Relaxed structures from a DFT study of interstitial O in a stack of amorphous Al2O3 between TaN(001) electrodes

They can include metastable forms and reference structures, such as a clean host or a free molecule. Learned potentials proposed many of the starting structures, and made any amorphous part.

A periodic cell (Al74N65O111Ta65), relaxed in r2SCAN:
315
Lattice="11.2093 0 0 0 11.2093 0 0.1236 -0.2526 26.5632" pbc="T T T"
N 7.063 0.288 0.144
Ta 1.965 1.463 0.141
Ta 6.592 2.408 0.116
Ta 10.873 3.081 0.118
N 1.859 3.665 0.062
Ta 4.093 4.075 0.125
Ta 8.28 5.137 0.079
N 3.559 6.221 0.09
Ta 5.826 6.781 0.073
N 9.55 9.714 0.121
Ta 4.96 10.904 0.121
Ta 9.263 0.683 0.226
Ta 1.329 5.83 0.188
Ta 9.978 7.514 0.183
Ta 3.202 8.312 0.156
Ta 0.477 10.269 0.217
Ta 10.432 5.484 2.029
N 2.6 1.578 2.139
Ta 4.579 2.112 2.064
Ta 8.693 2.9 2.055
Ta 7.811 7.137 2.122
Ta 5.367 8.931 2.064
Ta 1.658 3.47 2.222
Ta 6.095 4.452 2.182
Ta 1.061 7.766 2.225
N 3.172 8.599 2.222
N 0.581 9.745 2.248
Ta 2.448 10.696 2.216
N 4.675 11.058 2.174
Ta 6.875 0.119 2.333
Ta 3.419 6.36 2.25
N 5.636 6.688 2.262
N 7.561 9.284 2.34
Ta 9.682 9.904 2.257
N 9.007 0.778 2.405
Ta 11.17 1.173 2.365
N 6.705 2.313 2.363
N 10.761 3.328 2.36
N 3.859 4.17 2.358
N 8.276 5.021 2.362
N 1.396 5.557 2.371
N 9.998 7.627 2.371
Ta 2.069 1.447 4.244
N 4.311 1.844 4.341
N 6.186 4.732 4.311
N 10.497 5.46 4.304
Ta 3.067 8.311 4.326
N 5.228 8.917 4.322
Ta 0.443 10.31 4.33
Ta 4.915 11.005 4.35
N 8.666 2.784 4.403
N 3.579 6.114 4.438
N 7.751 7.138 4.43
N 2.665 10.535 4.426
N 7.031 0.309 4.549
Ta 6.464 2.478 4.517
N 1.794 3.646 4.499
Ta 4.119 3.971 4.483
Ta 1.444 5.931 4.49
Ta 5.603 6.833 4.512
N 0.856 8.067 4.462
N 9.567 9.632 4.46
Ta 9.199 0.586 4.567
Ta 10.734 3.398 4.601
Ta 8.328 5.026 4.617
Ta 9.909 7.464 4.585
N 11.198 1.24 4.675
Ta 7.415 9.295 4.66
N 2.296 1.437 6.45
Ta 6.133 4.432 6.496
N 3.232 8.544 6.464
N 0.481 10.079 6.536
Ta 4.349 2.027 6.647
N 3.898 4.219 6.608
Ta 10.24 5.347 6.569
N 1.206 5.667 6.57
Ta 3.331 6.372 6.577
N 5.582 6.636 6.607
Ta 5.423 8.903 6.616
N 4.775 11.044 6.581
Ta 7.006 0.054 6.75
N 6.529 2.209 6.657
Ta 8.537 3.007 6.659
N 10.771 3.177 6.675
N 10.069 7.558 6.716
Ta 1.07 7.94 6.673
Ta 9.436 9.731 6.679
N 9.157 0.793 6.755
Ta 1.781 3.543 6.766
Ta 7.813 7.351 6.782
Ta 0.204 1.031 6.908
Ta 2.62 10.546 6.854
N 8.134 5.185 6.987
N 5.92 4.37 8.587
Ta 1.419 5.838 8.649
Ta 10.943 3.33 8.747
Ta 3.797 4.027 8.74
Ta 5.458 6.788 8.728
Ta 3.042 8.516 8.681
Ta 6.419 2.308 8.756
N 3.478 6.278 8.778
Ta 10.041 7.788 8.784
Ta 7.413 9.382 8.826
Ta 0.564 10.245 8.775
Ta 4.902 10.978 8.833
Ta 9.01 0.584 8.884
Ta 2.111 1.667 8.886
N 4.3 1.915 8.912
N 8.576 2.943 8.869
N 10.447 5.46 8.883
N 5.224 8.846 8.893
N 1.729 3.784 9.033
N 0.995 8.015 9.018
N 9.628 9.807 8.99
N 6.945 0.26 9.06
N 11.148 1.161 9.147
Ta 7.726 5.239 9.073
N 8.087 7.304 9.066
N 2.691 10.703 9.138
N 6.261 6.085 10.337
O 6.625 2.759 10.8
O 10.644 3.39 10.844
O 9.201 1.218 10.89
Al 8.577 2.96 10.855
O 3.854 4.319 10.873
O 8.623 4.881 10.915
Al 10.536 5.384 10.912
O 1.233 5.895 10.854
O 10.351 7.376 10.878
O 4.631 10.825 10.947
O 1.703 1.718 10.992
Al 0.987 7.904 10.962
O 2.963 8.478 10.963
O 7.627 9.195 10.998
Al 2.79 10.381 11.019
Al 11.055 1.567 11.088
Al 7.127 7.489 11.055
O 0.879 9.872 11.056
Al 5.252 3.541 11.674
Al 2.53 5.053 11.819
O 5.691 8.018 12.121
Al 5.281 0.486 12.326
O 4.389 2.072 12.349
Al 4.007 7.832 12.317
Al 8.073 9.938 12.523
O 2.675 0.003 12.598
O 7.118 0.283 12.586
Al 2.538 1.906 12.573
O 7.997 6.909 12.618
O 11.091 0.67 12.698
O 8.548 3.129 12.672
O 10.251 5.651 12.706
O 9.753 9.399 12.724
Al 8.573 5.031 12.788
O 2.98 6.457 12.819
Al 10.018 7.502 12.815
O 0.675 7.953 12.775
Al 0.204 10.055 12.761
O 2.01 3.772 12.909
O 5.842 4.5 12.973
Al 8.015 1.628 13.368
Al 6.581 7.637 13.584
O 3.315 8.791 13.663
Al 2.01 7.613 13.881
O 4.859 -0.013 14.024
O 7.547 9.049 14.1
Al 3.155 10.478 14.127
O 1.747 1.742 14.296
Al 11.031 1.25 14.378
O 6.69 2.224 14.419
Al 6.561 3.994 14.415
O 1.019 9.92 14.393
O 9.111 0.779 14.481
O 8.075 4.926 14.497
Al 1.28 3.76 14.571
O 5.318 7.181 14.573
O 9.923 7.568 14.744
O 10.818 2.967 14.783
Al 5.615 1.06 15.205
O 1.564 7.155 15.498
Al 8.48 8.325 15.47
Al 11.043 6.544 15.743
O 2.832 11.043 15.782
Al 2.668 1.682 15.933
O 2.487 3.523 15.86
Al 8.573 0.183 16.043
O 11.222 0.515 16.024
O 4.454 2.099 16.003
O 6.063 4.658 16.033
Al 10.201 4.017 16.065
O 3.858 5.641 16.132
Al 5.438 6.473 16.103
Al 1.198 10.406 16.094
O 7.434 7.018 16.17
O 6.765 0.242 16.291
Al 7.891 5.248 16.294
Al 4.154 3.911 16.482
O 8.471 3.543 16.59
O 8.806 9.712 16.583
O 9.638 5.67 16.654
Al 2.494 6.352 16.833
O 9.234 1.135 17.39
O 1.796 1.518 17.515
Al 11.135 1.561 17.5
O 11.145 7.286 17.484
O 10.948 3.349 17.569
O 5.428 7.072 17.766
O 0.963 9.774 17.753
Al 8.17 2.439 17.89
O 2.891 7.698 17.909
Al 6.145 0.24 18.007
O 6.476 2.037 18.176
O 4.208 3.849 18.237
O 1.9 5.333 18.169
Al 9.679 6.534 18.293
O 4.854 10.385 18.341
Al 1.236 8.098 18.358
Al 8.684 9.677 18.409
O 7.98 5.602 18.544
O 8.54 7.938 18.519
Al 6.964 7.137 18.597
Al 0.521 4.425 18.729
O 7.459 10.831 19.037
Al 2.371 1.595 19.197
Al 4.329 7.558 19.203
O 11.155 1.097 19.263
Al 5.362 2.922 19.299
Al 0.489 10.563 19.349
O 4.136 1.555 19.447
O 10.085 9.818 19.38
O 8.775 2.942 19.495
O 1.704 3.284 19.541
Al 3.097 4.643 19.454
O 10.597 5.581 19.544
O 2.23 -0.158 19.675
Al 3.924 10.43 19.783
O 6.127 7.875 19.95
O 6.237 4.335 19.986
Al 7.947 4.489 19.951
O 4.04 6.014 20.042
O 1.067 7.78 20.06
O 3.479 8.772 20.311
Al 9.904 1.811 20.392
Al 7.38 0.097 20.894
O 6.358 1.798 20.944
O 4.039 3.611 20.878
O 9.15 0.415 21.093
O 1.592 5.174 21.124
Al 0.152 6.528 21.115
Al 5.095 5.066 21.232
Al 9.782 9.694 21.185
O 0.506 10.119 21.152
O 4.639 -0.132 21.282
O 2.339 1.67 21.347
Al 4.301 1.725 21.294
O 10.822 3.029 21.286
O 7.861 9.492 21.297
Al 1.434 3.327 21.368
Al 1.974 8.68 21.381
O 8.38 5 21.538
O 10.156 7.868 21.534
Al 6.733 8.065 21.657
Al 1.595 0.145 21.883
O 5.899 6.437 22.03
Al 9.64 4.002 22.303
O 10.762 5.371 22.634
O 1.456 7.386 22.577
O 2.572 10.062 22.609
O 6.865 0.118 22.747
O 8.527 2.651 22.72
O 5.384 8.756 22.738
Al 6.635 2.344 22.777
Al 5.227 10.51 22.849
O 6.099 4.162 22.874
Al 1.946 5.427 22.934
O 7.918 7.315 22.894
O 0.431 0.861 23.008
O 4.808 1.885 22.987
Al 7.337 5.623 23.049
O 1.741 3.586 23.098
O 3.728 5.67 23.076
O 9.744 9.8 23.142
Al 9.486 7.951 23.171
Al 4.681 7.248 23.456
Al 8.158 10.575 23.682
Al 1.012 2.256 24.022
Al 4.841 4.603 24.162
Al 10.85 10.977 24.166
O 8.664 4.934 24.287
O 10.657 3.114 24.432
Al 10.551 5.356 24.445
Al 2.796 10.019 24.448
O 4.486 10.881 24.43
O 9.171 0.565 24.534
Al 8.793 2.409 24.488
O 5.738 6.234 24.541
O 10.445 7.294 24.508
Al 1.169 7.711 24.452
O 3.16 8.157 24.49
O 2.459 1.338 24.597
Al 4.209 1.678 24.606
O 6.951 2.164 24.592
O 1.274 5.818 24.582
O 7.552 9.327 24.65
O 0.894 9.644 24.565
N 0.143 0.739 25.79
N 10.574 5.065 26.342
N 5.337 8.549 26.338
N 8.832 2.647 26.396
N 8.02 7.012 26.424
N 2.81 10.28 26.441
N 4.517 1.602 26.463
N 6.313 4.367 26.522
N 1.116 7.776 26.492
Ta 7.44 9.071 26.557
